Relaxed structures from a DFT study of these cases:
- MoCl5 adsorbed on a full inhibitor layer of 3-hexyne (bound by hexyne + H* → C6H11*; 2.5 per nm²) on amorphous HfO2 with 6.7 OH per nm²
- the reaction O-H* + MoCl5 → O-MoCl4* + HCl at a full inhibitor layer of 3-hexyne (bound by hexyne + H* → C6H11*; 2.5 per nm²) on amorphous HfO2 with 6.7 OH per nm²
- the reaction MoCl5 → MoCl4* + Cl* at a full inhibitor layer of 3-hexyne (bound by hexyne + H* → C6H11*; 2.5 per nm²) on amorphous HfO2 with 6.7 OH per nm²
- the reaction O-[C6H11]* + MoCl5 → O-MoCl4* + [C6H11]Cl at a full inhibitor layer of 3-hexyne (bound by hexyne + H* → C6H11*; 2.5 per nm²) on amorphous HfO2 with 6.7 OH per nm²
- MoCl5 adsorbed on a full inhibitor layer of 3-hexyne (bound by hexyne + H* → C6H11*; 2.5 per nm²), less one molecule per cell, on amorphous HfO2 with 6.7 OH per nm²
- the reaction O-H* + MoCl5 → O-MoCl4* + HCl at a full inhibitor layer of 3-hexyne (bound by hexyne + H* → C6H11*; 2.5 per nm²), less one molecule per cell, on amorphous HfO2 with 6.7 OH per nm²
- the reaction O-[C6H11]* + MoCl5 → O-MoCl4* + [C6H11]Cl at a full inhibitor layer of 3-hexyne (bound by hexyne + H* → C6H11*; 2.5 per nm²), less one molecule per cell, on amorphous HfO2 with 6.7 OH per nm²

They can include metastable forms and reference structures, such as a clean host or a free molecule. Learned potentials proposed many of the starting structures, and made any amorphous part.

A slab (C18Cl5H44Hf28MoO63, net moment 1 μB), relaxed in r2SCAN+rVV10 with the first 49 atoms held:
159
Lattice="11.0452 0 0 -0.3012 10.8186 0 0 0 32.5" pbc="T T F"
H 3.936 6.808 6
O 4.147 7.473 6.655
H 0.503 1.544 7.021
H 2.618 3.776 7.005
O 1.034 0.885 7.479
O 1.971 3.436 7.627
H 6.892 8.544 7.691
O 1.544 9.102 7.869
O 9.528 8.735 8.066
Hf 3.057 7.979 8.209
H 4.377 10.627 8.22
O 2.018 6.307 8.3
O 4.565 9.685 8.312
O 6.901 8.257 8.61
Hf -0.088 9.996 8.559
O 10.165 4.413 8.75
Hf 2.333 1.742 8.914
O 4.261 1.958 8.916
Hf 1.026 4.792 8.981
H 6.879 6.044 8.958
O 9.872 0.572 9.287
O 6.962 5.309 9.578
O 7.571 2.533 9.751
Hf 8.725 8.243 9.782
O 1.72 0.124 9.932
Hf 5.617 9.168 10.042
O 1.548 3.061 10.13
Hf 8.717 4.309 10.109
O 3.958 7.954 10.117
Hf 5.618 2.347 10.356
O 9.403 6.454 10.389
O 10.53 9.066 10.431
O 5.564 0.263 10.567
Hf 8.797 1.012 10.78
O 7.66 9.826 10.836
O 0.983 5.385 10.872
O 5.046 4.194 10.951
O 6.887 7.56 10.973
O 9.74 2.813 11.216
Hf 6.206 5.764 11.69
O 1.466 8.172 11.661
Hf 0.733 10.249 11.7
Hf -0.152 6.857 11.828
Hf 0.517 3.438 11.92
O 7.726 4.499 11.956
O 4.279 2.079 12.061
O 6.846 1.814 12.203
Hf 3.387 7.977 12.179
O 5.192 9.052 12.168
O 9.977 0.185 12.24
O 1 1.505 12.34
O 4.189 6.142 12.382
O 10.276 5.047 12.6
O 2.791 10.182 12.562
Hf 5.191 0.315 12.651
Hf 4.043 3.941 12.826
O 9.401 8.121 12.812
Hf 7.379 8.675 12.764
O 2.052 4.07 13.171
O 6.807 6.844 13.454
O 6.729 10.447 13.528
Hf 7.41 3.175 13.588
O 5.782 4.332 13.627
O 0.436 9.913 13.718
O 0.403 6.865 13.902
Hf 10.756 1.082 13.963
O -0.064 3.166 14.213
O 8.828 1.778 14.274
O 3.022 8.108 14.272
O 4.447 0.164 14.529
Hf 10.255 5.139 14.58
O 3.789 2.764 14.694
Hf 2.249 10.134 14.724
O 8.259 4.745 14.831
Hf 10.144 8.628 14.754
O 7.882 8.674 14.935
O 1.533 1.241 15.022
O 6.481 1.856 15.023
H 4.996 6.523 15.034
Hf 1.877 3.356 15.101
Hf 7.891 0.212 15.195
O 3.219 5.25 15.235
O 9.586 10.534 15.317
Hf 7.522 6.636 15.382
Hf 1.86 6.863 15.385
O 9.554 6.84 15.597
O 0.788 5.039 15.816
O 5.462 6.454 15.887
O 0.947 8.652 15.861
Hf 4.745 1.597 15.977
H 5.378 9.751 16.286
O 5.921 10.52 16.511
O 3.052 10.799 16.602
H 6.455 3.612 16.677
O 5.497 3.567 16.771
H 1.064 1.446 17.033
H 9.136 4.186 17.007
Hf 4.212 5.141 16.968
O 2.821 3.355 17.159
O 2.785 6.72 17.296
H 2.844 0.049 17.418
O 7.501 6.21 17.455
Cl 8.07 1.52 17.634
H 10.731 4.003 17.76
H 10.159 6.39 17.83
C 9.697 4.288 17.94
C 1.225 1.822 18.04
H 2.849 7.396 17.977
Cl 8.364 9.24 18.128
C 2.128 2.79 18.235
H 0.602 9.933 18.369
C 9.608 5.705 18.485
C 8.202 6.206 18.547
H 9.269 3.58 18.644
Mo 6.46 10.54 18.582
Cl 4.956 1.359 18.749
Cl 4.887 8.848 18.654
H 10.454 1.056 18.825
O 4.749 5.478 18.916
C 0.464 1.11 19.113
H 6.787 3.936 19.098
H 1.524 5.296 19.2
C 0.684 10.5 19.303
H 10.067 5.76 19.471
C 2.447 3.359 19.581
H 3.486 3.675 19.587
H 6.681 7.168 19.624
H 1.734 10.508 19.615
C 7.64 6.676 19.734
C 1.516 4.511 19.96
C 5.321 5.11 20.042
H 0.5 1.651 20.062
H 0.492 4.145 20.051
C 6.44 4.311 20.056
H 0.104 9.97 20.061
H 8.429 2.363 20.32
H 2.372 2.562 20.325
H 3.217 6.906 20.429
H 10.155 7.789 20.386
H 9.153 3.882 20.849
Cl 6.912 10.675 20.831
H 1.802 4.958 20.914
C 8.341 6.775 21.048
H 8.91 8.878 20.987
C 8.421 3.115 21.108
H 4.616 7.715 21.126
C 9.376 7.907 21.14
C 7.027 3.704 21.291
C 4.661 5.554 21.322
H 8.843 5.833 21.282
C 3.923 6.883 21.258
H 6.358 2.899 21.626
H 3.966 4.755 21.612
H 7.588 6.927 21.827
H 8.754 2.629 22.026
H 7.04 4.43 22.11
H 5.408 5.58 22.117
H 9.847 7.896 22.126
H 3.369 7.05 22.182

A slab (C18H44Hf28O63), relaxed in r2SCAN+rVV10 with the first 49 atoms held:
153
Lattice="11.0452 0 0 -0.3012 10.8186 0 0 0 30" pbc="T T F"
H 3.936 6.808 6
O 4.147 7.473 6.655
H 0.503 1.544 7.021
H 2.618 3.776 7.005
O 1.034 0.885 7.479
O 1.971 3.436 7.627
H 6.892 8.544 7.691
O 1.544 9.102 7.87
O 9.528 8.735 8.066
Hf 3.057 7.979 8.209
H 4.377 10.627 8.22
O 2.018 6.307 8.3
O 4.565 9.685 8.312
O 6.901 8.257 8.61
Hf -0.088 9.996 8.559
O 10.165 4.413 8.75
Hf 2.333 1.742 8.914
O 4.261 1.958 8.916
Hf 1.026 4.792 8.981
H 6.879 6.044 8.958
O 9.872 0.572 9.287
O 6.962 5.309 9.578
O 7.571 2.533 9.751
Hf 8.725 8.243 9.782
O 1.72 0.124 9.932
Hf 5.617 9.168 10.042
O 1.548 3.061 10.13
Hf 8.717 4.309 10.109
O 3.958 7.954 10.117
Hf 5.618 2.347 10.356
O 9.403 6.454 10.389
O 10.53 9.066 10.431
O 5.564 0.263 10.567
Hf 8.797 1.012 10.78
O 7.66 9.826 10.836
O 0.983 5.385 10.872
O 5.046 4.194 10.951
O 6.887 7.56 10.973
O 9.74 2.813 11.216
Hf 6.206 5.764 11.69
O 1.466 8.172 11.661
Hf 0.733 10.249 11.7
Hf -0.152 6.857 11.828
Hf 0.517 3.438 11.92
O 7.726 4.499 11.956
O 4.279 2.079 12.061
O 6.846 1.814 12.203
Hf 3.387 7.977 12.179
O 5.192 9.052 12.168
O 9.95 0.17 12.268
O 0.978 1.48 12.329
O 4.175 6.116 12.343
Hf 5.175 0.305 12.64
O 10.289 5.042 12.591
O 2.787 10.182 12.553
Hf 4.042 3.98 12.801
O 9.403 8.1 12.806
Hf 7.383 8.685 12.755
O 2.087 3.922 13.147
O 6.759 6.877 13.475
O 6.712 10.457 13.48
Hf 7.481 3.142 13.591
O 5.8 4.306 13.607
O 0.442 9.903 13.728
O 0.397 6.873 13.916
Hf 10.781 1.063 13.979
O -0.068 3.156 14.197
O 3.001 8.106 14.247
O 8.862 1.75 14.288
O 4.46 0.078 14.532
Hf 10.237 5.156 14.576
O 8.285 4.712 14.826
Hf 10.153 8.606 14.755
Hf 2.253 10.088 14.751
H 5.75 4.928 14.937
O 7.91 8.751 14.882
O 1.582 1.229 15.021
O 6.51 1.874 14.958
Hf 7.897 0.161 15.139
O 3.903 2.889 15.102
Hf 1.843 3.341 15.124
O 3.173 5.212 15.068
Hf 7.459 6.647 15.388
Hf 1.915 6.814 15.391
O 9.616 10.529 15.391
O 9.491 6.835 15.607
O 0.748 5.04 15.813
O 5.834 5.372 15.861
O 0.973 8.632 15.875
Hf 4.899 1.393 16.011
O 6.564 0.111 16.735
O 3.086 10.77 16.693
Hf 4.169 4.688 16.823
H 0.971 1.378 17.171
O 2.419 3.463 17.204
O 3.016 6.521 17.171
O 7.015 7.351 17.202
H 6.149 10.121 17.291
H 2.768 0.094 17.418
O 5.134 2.865 17.473
H 8.909 9.188 17.552
C 0.847 1.962 18.081
H 3.039 6.899 18.053
C 7.057 8.314 18.117
C 1.575 3.083 18.216
H 0.548 5.631 18.305
H 9.345 6.837 18.331
H 5.468 2.902 18.388
H 4.993 8.322 18.367
C 8.437 8.797 18.464
H 9.965 1.246 18.63
O 4.593 5.188 18.747
C 5.924 8.787 18.684
H 0.252 10.167 18.774
H 4.373 0.027 19.045
C 9.307 7.674 19.027
C 10.951 1.393 19.092
H 10.475 4.604 19.194
C 0.418 5.071 19.231
H 10.328 8.021 19.19
H 8.383 9.628 19.169
C 1.516 4.018 19.386
H 2.486 4.508 19.487
H 6.513 10.674 19.509
C 0.412 0.044 19.608
H 6.7 6.25 19.567
C 5.262 4.72 19.807
C 5.853 9.837 19.759
H 10.797 2.082 19.926
H 4.234 2.892 19.961
H 8.912 7.312 19.979
C 4.438 10.368 19.957
H 1.374 0.164 20.112
H 0.433 5.771 20.069
H 3.747 9.555 20.199
H 1.355 3.445 20.302
H 10.455 10.407 20.311
C 5.034 3.509 20.363
C 6.236 5.704 20.39
H 7.009 1.543 20.561
H 6.223 9.447 20.715
H 4.695 0.28 20.766
H 7.794 3.097 20.796
H 4.741 7.224 20.784
H 7.026 5.186 20.935
C 7.125 2.37 21.262
C 5.516 6.677 21.324
C 5.765 3.002 21.578
H 6.211 7.405 21.746
H 5.139 2.262 22.085
H 5.04 6.141 22.149
H 7.612 1.987 22.162
H 5.909 3.809 22.303

A slab (C18H44Hf28O63), relaxed in r2SCAN+rVV10 with the first 49 atoms held:
153
Lattice="11.0452 0 0 -0.3012 10.8186 0 0 0 30" pbc="T T F"
H 3.936 6.808 6
O 4.147 7.473 6.655
H 0.503 1.544 7.021
H 2.618 3.776 7.005
O 1.034 0.885 7.479
O 1.971 3.436 7.627
H 6.892 8.544 7.691
O 1.544 9.102 7.87
O 9.528 8.735 8.066
Hf 3.057 7.979 8.209
H 4.377 10.627 8.22
O 2.018 6.307 8.3
O 4.565 9.685 8.312
O 6.901 8.257 8.61
Hf -0.088 9.996 8.559
O 10.165 4.413 8.75
Hf 2.333 1.742 8.914
O 4.261 1.958 8.916
Hf 1.026 4.792 8.981
H 6.879 6.044 8.958
O 9.872 0.572 9.287
O 6.962 5.309 9.578
O 7.571 2.533 9.751
Hf 8.725 8.243 9.782
O 1.72 0.124 9.932
Hf 5.617 9.168 10.042
O 1.548 3.061 10.13
Hf 8.717 4.309 10.109
O 3.958 7.954 10.117
Hf 5.618 2.347 10.356
O 9.403 6.454 10.389
O 10.53 9.066 10.431
O 5.564 0.263 10.567
Hf 8.797 1.012 10.78
O 7.66 9.826 10.836
O 0.983 5.385 10.872
O 5.046 4.194 10.951
O 6.887 7.56 10.973
O 9.74 2.813 11.216
Hf 6.206 5.764 11.69
O 1.466 8.172 11.661
Hf 0.733 10.249 11.7
Hf -0.152 6.857 11.828
Hf 0.517 3.438 11.92
O 7.726 4.499 11.956
O 4.279 2.079 12.061
O 6.846 1.814 12.203
Hf 3.387 7.977 12.179
O 5.192 9.052 12.168
O 9.955 0.17 12.268
O 0.983 1.482 12.345
O 4.171 6.115 12.337
O 2.79 10.178 12.547
Hf 5.165 0.301 12.635
O 10.298 5.041 12.603
Hf 7.387 8.7 12.748
Hf 4.027 3.984 12.787
O 9.412 8.097 12.794
O 2.078 3.9 13.154
O 6.755 6.89 13.466
O 6.694 10.46 13.497
Hf 7.488 3.136 13.593
O 5.796 4.288 13.577
O 0.449 9.911 13.733
O 0.398 6.88 13.925
Hf 10.791 1.067 13.996
O -0.071 3.16 14.232
O 3.006 8.111 14.247
O 8.862 1.739 14.274
O 4.438 0.124 14.521
Hf 10.242 5.164 14.59
Hf 10.158 8.605 14.75
O 8.286 4.716 14.82
H 5.753 4.942 14.835
O 7.945 8.768 14.843
Hf 2.254 10.084 14.758
O 6.532 1.887 15.013
O 3.169 5.211 15.035
O 1.566 1.235 15.083
O 3.903 2.891 15.137
Hf 1.847 3.344 15.149
Hf 7.91 0.151 15.151
Hf 7.45 6.674 15.376
Hf 1.927 6.817 15.403
O 9.625 10.531 15.397
O 9.482 6.843 15.624
O 0.756 5.055 15.829
O 5.831 5.379 15.767
O 0.99 8.636 15.876
Hf 4.908 1.382 16.03
O 3.141 10.691 16.693
O 6.579 0.077 16.754
Hf 4.208 4.694 16.773
H 8.98 2.928 17.11
O 6.873 7.524 17.068
O 2.426 3.48 17.226
O 3.085 6.527 17.157
H 7.191 4.522 17.401
H 6.212 10.148 17.383
O 5.066 2.837 17.521
H 2.581 10.715 17.473
H 9.321 9.256 17.646
H 1.179 1.395 17.897
H 3.345 7.025 17.936
H 5.821 3.044 18.11
H 8.068 1.883 18.2
C 8.86 2.637 18.16
C 6.948 8.027 18.294
H 4.988 8.731 18.251
C 1.723 3.382 18.404
H 9.789 2.172 18.489
C 7.233 4.475 18.486
O 5.059 5.375 18.494
H 8.741 6.946 18.539
H 1.716 5.427 18.747
C 9.22 9.044 18.713
C 1.426 1.966 18.801
C 5.903 8.686 18.843
H 9.328 4.575 18.945
H 3.529 1.46 18.969
C 8.494 3.863 19.007
C 8.292 7.851 18.956
C 1.425 4.458 19.138
C 6.15 4.951 19.148
H 10.222 8.849 19.103
H 8.833 9.947 19.19
C 2.608 1.327 19.536
H 0.55 1.938 19.45
H 5.333 0.393 19.579
H 2.444 0.26 19.712
H 7.084 0.41 19.754
H 8.174 7.684 20.029
H 8.405 3.58 20.06
H 10.522 6.163 20.098
C 6.16 0.018 20.185
C 5.871 9.305 20.206
H 2.76 1.805 20.505
H -0.058 3.705 20.498
C 0.749 4.445 20.479
H 3.958 4.32 20.636
C 6.008 5.018 20.639
H 4.977 8.958 20.739
C 0.193 5.817 20.847
H 6.726 8.965 20.797
H 5.145 3.048 20.933
H 5.761 6.056 20.891
H 0.997 6.555 20.899
C 4.899 4.092 21.142
H 6.957 4.783 21.124
H 6.05 0.43 21.191
H 1.456 4.131 21.259
H 10.735 5.8 21.815
H 4.751 4.198 22.218

A slab (C18Cl4H43Hf28MoO63, net moment 1 μB), relaxed in r2SCAN+rVV10 with the first 49 atoms held:
157
Lattice="11.0452 0 0 -0.3012 10.8186 0 0 0 32.5" pbc="T T F"
H 3.936 6.808 6
O 4.147 7.473 6.655
H 0.503 1.544 7.021
H 2.618 3.776 7.005
O 1.034 0.885 7.479
O 1.971 3.436 7.627
H 6.892 8.544 7.691
O 1.544 9.102 7.869
O 9.528 8.735 8.066
Hf 3.057 7.979 8.209
H 4.377 10.627 8.22
O 2.018 6.307 8.3
O 4.565 9.685 8.312
O 6.901 8.257 8.61
Hf -0.088 9.996 8.559
O 10.165 4.413 8.75
Hf 2.333 1.742 8.914
O 4.261 1.958 8.916
Hf 1.026 4.792 8.981
H 6.879 6.044 8.958
O 9.872 0.572 9.287
O 6.962 5.309 9.578
O 7.571 2.533 9.751
Hf 8.725 8.243 9.782
O 1.72 0.124 9.932
Hf 5.617 9.168 10.042
O 1.548 3.061 10.13
Hf 8.717 4.309 10.109
O 3.958 7.954 10.117
Hf 5.618 2.347 10.356
O 9.403 6.454 10.389
O 10.53 9.066 10.431
O 5.564 0.263 10.567
Hf 8.797 1.012 10.78
O 7.66 9.826 10.836
O 0.983 5.385 10.872
O 5.046 4.194 10.951
O 6.887 7.56 10.973
O 9.74 2.813 11.216
Hf 6.206 5.764 11.69
O 1.466 8.172 11.661
Hf 0.733 10.249 11.7
Hf -0.152 6.857 11.828
Hf 0.517 3.438 11.92
O 7.726 4.499 11.956
O 4.279 2.079 12.061
O 6.846 1.814 12.203
Hf 3.387 7.977 12.179
O 5.192 9.052 12.168
O 9.984 0.195 12.251
O 1.014 1.513 12.355
O 4.161 6.13 12.361
Hf 5.19 0.315 12.643
O 10.288 5.042 12.598
O 2.777 10.171 12.566
Hf 7.383 8.699 12.747
Hf 4.02 3.93 12.788
O 9.415 8.108 12.788
O 2.063 4.11 13.245
O 6.769 6.903 13.477
O 6.7 10.468 13.485
Hf 7.432 3.169 13.597
O 5.773 4.382 13.564
O 0.429 9.927 13.732
O 0.403 6.855 13.935
Hf 10.774 1.093 13.996
O -0.046 3.162 14.227
O 8.829 1.775 14.257
O 2.954 8.066 14.268
O 4.436 0.107 14.517
Hf 10.219 5.134 14.587
O 3.873 2.895 14.736
Hf 10.116 8.641 14.738
Hf 2.241 10.089 14.737
O 8.269 4.714 14.819
O 7.934 8.791 14.838
O 6.437 1.899 14.928
H 5.639 5.068 14.893
O 1.562 1.253 15.077
Hf 7.844 0.211 15.151
Hf 1.895 3.354 15.179
Hf 7.446 6.729 15.405
Hf 1.825 6.855 15.425
O 9.578 10.57 15.363
O 9.477 6.852 15.597
O 3.118 5.248 15.716
O 5.778 5.498 15.809
O 0.709 5.006 15.875
O 0.905 8.637 15.873
Hf 4.73 1.498 15.953
H 8.5 2.577 16.591
O 3.061 10.731 16.639
O 6.447 0.178 16.707
H 7.424 4.533 16.97
O 3.018 2.868 17.13
Hf 4.443 4.741 17.149
O 6.875 7.693 17.054
H 2.708 0.035 17.337
O 5.495 2.98 17.307
H 9.917 1.98 17.442
H 6.106 10.285 17.374
H 6.438 3.115 17.514
H 9.349 9.995 17.544
C 8.971 2.507 17.576
H 9.911 4.456 17.592
Cl 3.295 7.578 17.564
H 0.593 2.917 17.885
H 9.151 7.505 17.876
C 7.802 4.613 17.984
C 9.12 3.929 18.144
H 8.33 1.897 18.22
C 7.213 8.252 18.218
C 2.517 2.259 18.275
C 1.206 2.295 18.536
C 9.384 9.545 18.537
H 4.344 1.157 18.635
O 5.692 5.442 18.592
C 8.676 8.191 18.575
H 5.257 8.804 18.716
Cl 0.332 6.683 18.755
H 10.439 9.438 18.8
O 3.074 4.99 18.882
C 6.96 5.14 18.906
C 6.298 8.832 19.023
C 3.514 1.603 19.19
H 9.449 3.896 19.184
H 8.929 10.248 19.235
H 10.574 1.253 19.273
C 0.508 1.562 19.642
Mo 2.398 6.398 19.584
H 8.795 7.753 19.569
H 3.017 0.769 19.695
H 4.764 3.275 19.793
H 1.039 0.632 19.868
H 6.739 0.653 19.898
C 4.089 2.551 20.244
C 7.34 5.449 20.325
H 8.42 5.331 20.445
C 6.588 9.358 20.394
H 7.112 6.509 20.478
H 4.945 10.746 20.49
H 7.659 9.346 20.602
C 6.028 10.758 20.62
H 3.295 3.1 20.75
Cl 3.42 8.074 20.747
H 10.859 3.299 20.762
C 0.308 2.343 20.942
H 4.656 1.995 20.99
H 6.134 8.69 21.139
H 6.787 3.562 21.257
H 5.52 4.793 21.308
H 1.259 2.559 21.428
C 6.596 4.631 21.377
Cl 1.61 5.515 21.542
H 6.543 0.305 21.627
H 10.739 1.767 21.638
H 6.916 4.922 22.379

A slab (C18H44Hf28O63), relaxed in r2SCAN+rVV10 with the first 49 atoms held:
153
Lattice="11.0452 0 0 -0.3012 10.8186 0 0 0 30" pbc="T T F"
H 3.936 6.808 6
O 4.147 7.473 6.655
H 0.503 1.544 7.021
H 2.618 3.776 7.005
O 1.034 0.885 7.479
O 1.971 3.436 7.627
H 6.892 8.544 7.691
O 1.544 9.102 7.87
O 9.528 8.735 8.066
Hf 3.057 7.979 8.209
H 4.377 10.627 8.22
O 2.018 6.307 8.3
O 4.565 9.685 8.312
O 6.901 8.257 8.61
Hf -0.088 9.996 8.559
O 10.165 4.413 8.75
Hf 2.333 1.742 8.914
O 4.261 1.958 8.916
Hf 1.026 4.792 8.981
H 6.879 6.044 8.958
O 9.872 0.572 9.287
O 6.962 5.309 9.578
O 7.571 2.533 9.751
Hf 8.725 8.243 9.782
O 1.72 0.124 9.932
Hf 5.617 9.168 10.042
O 1.548 3.061 10.13
Hf 8.717 4.309 10.109
O 3.958 7.954 10.117
Hf 5.618 2.347 10.356
O 9.403 6.454 10.389
O 10.53 9.066 10.431
O 5.564 0.263 10.567
Hf 8.797 1.012 10.78
O 7.66 9.826 10.836
O 0.983 5.385 10.872
O 5.046 4.194 10.951
O 6.887 7.56 10.973
O 9.74 2.813 11.216
Hf 6.206 5.764 11.69
O 1.466 8.172 11.661
Hf 0.733 10.249 11.7
Hf -0.152 6.857 11.828
Hf 0.517 3.438 11.92
O 7.726 4.499 11.956
O 4.279 2.079 12.061
O 6.846 1.814 12.203
Hf 3.387 7.977 12.179
O 5.192 9.052 12.168
O 9.958 0.174 12.263
O 0.991 1.481 12.339
O 4.178 6.12 12.347
Hf 5.174 0.303 12.64
O 10.28 5.046 12.584
O 2.787 10.185 12.559
Hf 4.045 3.969 12.808
O 9.403 8.106 12.806
Hf 7.383 8.685 12.755
O 2.084 3.95 13.136
O 6.766 6.875 13.478
O 6.717 10.46 13.477
Hf 7.484 3.147 13.588
O 5.807 4.316 13.604
O 0.444 9.909 13.732
O 0.395 6.876 13.911
Hf 10.78 1.064 13.982
O -0.066 3.161 14.169
O 8.863 1.754 14.297
O 3.001 8.105 14.254
O 4.477 0.044 14.539
Hf 10.23 5.162 14.566
O 8.283 4.712 14.839
Hf 10.148 8.612 14.757
Hf 2.25 10.083 14.76
O 6.508 1.878 14.95
H 5.742 4.949 14.921
O 7.904 8.752 14.882
O 3.891 2.856 15
Hf 7.894 0.161 15.143
O 1.551 1.239 15.067
Hf 1.845 3.335 15.103
O 3.172 5.207 15.08
Hf 7.459 6.664 15.398
Hf 1.902 6.813 15.39
O 9.606 10.527 15.384
O 9.495 6.839 15.602
O 0.745 5.038 15.795
O 5.821 5.39 15.848
O 0.977 8.632 15.872
Hf 4.885 1.408 15.982
H 10.641 2.64 16.597
O 3.07 10.802 16.691
O 6.572 0.14 16.75
Hf 4.163 4.723 16.826
O 2.435 3.419 17.186
O 2.963 6.502 17.192
O 7.056 7.361 17.208
H 6.132 10.145 17.294
H 2.716 0.234 17.356
O 5.111 2.887 17.448
H 4.789 8.434 17.45
C 10.388 2.677 17.66
H 9.406 3.152 17.728
H 9.399 8.377 17.87
H 10.304 1.642 18
H 3.064 6.938 18.043
H 5.733 3.04 18.186
H 0.384 4.496 18.166
C 6.675 8.094 18.248
C 1.782 2.921 18.29
C 5.444 8.654 18.293
H 8.742 9.951 18.348
H 7.113 4.678 18.372
C 0.386 3.448 18.472
O 4.734 5.307 18.678
C 8.99 8.947 18.706
H 3.408 1.758 18.863
H 7.838 1.906 19.011
H 2.767 8.881 19.016
C 2.374 2.016 19.082
H 4.657 10.475 19.121
C 7.755 8.249 19.281
C 6.777 4.413 19.375
C 4.828 9.429 19.417
H 0.118 3.409 19.529
H 9.775 9.045 19.458
C 5.496 4.759 19.64
H 8.028 7.244 19.621
C 3.485 8.833 19.842
H 8.787 4.08 19.941
H 1.711 0.239 20.025
C 7.764 2.19 20.064
H 3.606 7.788 20.138
H 7.382 8.797 20.148
C 1.752 1.314 20.247
C 7.796 3.716 20.231
H 5.502 9.47 20.276
H 0.713 1.624 20.382
H 6.823 1.78 20.441
H 8.586 1.706 20.599
H 3.852 3.925 20.615
H 3.052 9.377 20.685
C 4.684 4.582 20.897
H 4.213 5.555 21.082
H 7.686 3.963 21.286
H 3.583 1.25 21.415
C 2.528 1.506 21.55
H 2.482 2.545 21.882
H 5.77 3.089 22.058
C 5.329 4.079 22.177
H 2.129 0.876 22.347
H 6.103 4.758 22.536
H 4.571 4.004 22.959

A slab (C18H44Hf28O63), relaxed in r2SCAN+rVV10 with the first 49 atoms held:
153
Lattice="11.0452 0 0 -0.3012 10.8186 0 0 0 30" pbc="T T F"
H 3.936 6.808 6
O 4.147 7.473 6.655
H 0.503 1.544 7.021
H 2.618 3.776 7.005
O 1.034 0.885 7.479
O 1.971 3.436 7.627
H 6.892 8.544 7.691
O 1.544 9.102 7.87
O 9.528 8.735 8.066
Hf 3.057 7.979 8.209
H 4.377 10.627 8.22
O 2.018 6.307 8.3
O 4.565 9.685 8.312
O 6.901 8.257 8.61
Hf -0.088 9.996 8.559
O 10.165 4.413 8.75
Hf 2.333 1.742 8.914
O 4.261 1.958 8.916
Hf 1.026 4.792 8.981
H 6.879 6.044 8.958
O 9.872 0.572 9.287
O 6.962 5.309 9.578
O 7.571 2.533 9.751
Hf 8.725 8.243 9.782
O 1.72 0.124 9.932
Hf 5.617 9.168 10.042
O 1.548 3.061 10.13
Hf 8.717 4.309 10.109
O 3.958 7.954 10.117
Hf 5.618 2.347 10.356
O 9.403 6.454 10.389
O 10.53 9.066 10.431
O 5.564 0.263 10.567
Hf 8.797 1.012 10.78
O 7.66 9.826 10.836
O 0.983 5.385 10.872
O 5.046 4.194 10.951
O 6.887 7.56 10.973
O 9.74 2.813 11.216
Hf 6.206 5.764 11.69
O 1.466 8.172 11.661
Hf 0.733 10.249 11.7
Hf -0.152 6.857 11.828
Hf 0.517 3.438 11.92
O 7.726 4.499 11.956
O 4.279 2.079 12.061
O 6.846 1.814 12.203
Hf 3.387 7.977 12.179
O 5.192 9.052 12.168
O 9.96 0.176 12.263
O 0.993 1.484 12.343
O 4.177 6.121 12.349
Hf 5.174 0.304 12.639
O 10.28 5.045 12.584
O 2.785 10.184 12.557
Hf 4.044 3.965 12.811
O 9.403 8.107 12.807
Hf 7.381 8.682 12.756
O 2.082 3.964 13.142
O 6.766 6.875 13.475
O 6.717 10.46 13.475
Hf 7.482 3.148 13.587
O 5.806 4.319 13.605
O 0.445 9.911 13.733
O 0.398 6.875 13.91
Hf 10.779 1.066 13.984
O -0.065 3.162 14.174
O 8.861 1.756 14.296
O 2.996 8.107 14.253
O 4.472 0.049 14.534
Hf 10.235 5.16 14.565
O 8.287 4.71 14.84
Hf 10.149 8.612 14.752
Hf 2.252 10.083 14.758
O 6.505 1.879 14.949
H 5.739 4.95 14.927
O 7.898 8.748 14.889
O 3.885 2.851 14.973
Hf 7.886 0.165 15.14
O 1.546 1.242 15.073
Hf 1.848 3.336 15.107
O 3.176 5.215 15.103
Hf 7.465 6.655 15.398
Hf 1.9 6.817 15.392
O 9.602 10.527 15.381
O 9.5 6.839 15.599
O 0.746 5.041 15.8
O 5.823 5.392 15.853
O 0.97 8.632 15.873
Hf 4.876 1.414 15.977
H 10.564 2.688 16.642
O 6.542 0.128 16.73
O 3.071 10.8 16.689
Hf 4.168 4.745 16.846
O 2.449 3.424 17.189
O 2.968 6.53 17.202
O 7.084 7.326 17.231
H 6.129 10.141 17.288
H 2.714 0.229 17.351
O 5.12 2.904 17.438
H 8.863 9.264 17.531
C 10.355 2.727 17.715
H 9.384 3.217 17.829
H 10.271 1.692 18.058
H 3.008 6.95 18.064
C 7.073 8.302 18.139
H 5.757 3.055 18.165
H 0.417 4.521 18.165
C 1.778 2.911 18.278
H 9.474 6.963 18.319
H 5.016 8.198 18.33
C 0.4 3.477 18.485
C 8.434 8.859 18.457
H 7.215 4.79 18.551
O 4.731 5.312 18.705
C 5.904 8.73 18.669
H 3.366 1.684 18.829
C 2.337 1.962 19.042
C 9.384 7.799 19.014
H 10.38 8.218 19.168
H 8.353 9.695 19.153
H 4.937 10.489 19.379
H 0.16 3.462 19.55
C 6.764 4.402 19.465
C 5.455 4.691 19.649
C 5.698 9.774 19.723
H 8.188 2.88 19.896
H 6.607 10.359 19.881
H 1.662 0.171 19.953
H 9.016 7.418 19.967
C 1.676 1.246 20.179
H 9.357 5.069 20.233
H 0.628 1.543 20.265
C 7.68 3.7 20.421
H 3.864 3.619 20.512
H 3.314 6.03 20.774
C 4.637 4.317 20.852
H 4.304 8.619 20.925
C 8.747 4.619 21.019
C 5.233 9.179 21.054
H 7.114 3.229 21.227
H 3.441 1.184 21.445
H 5.981 8.486 21.444
C 2.383 1.444 21.521
C 3.96 5.526 21.494
H 5.247 3.795 21.59
H 8.282 5.432 21.582
H 9.412 4.071 21.691
H 2.321 2.485 21.844
H 4.699 6.248 21.846
H 5.059 9.957 21.801
H 1.937 0.819 22.297
H 3.349 5.22 22.344
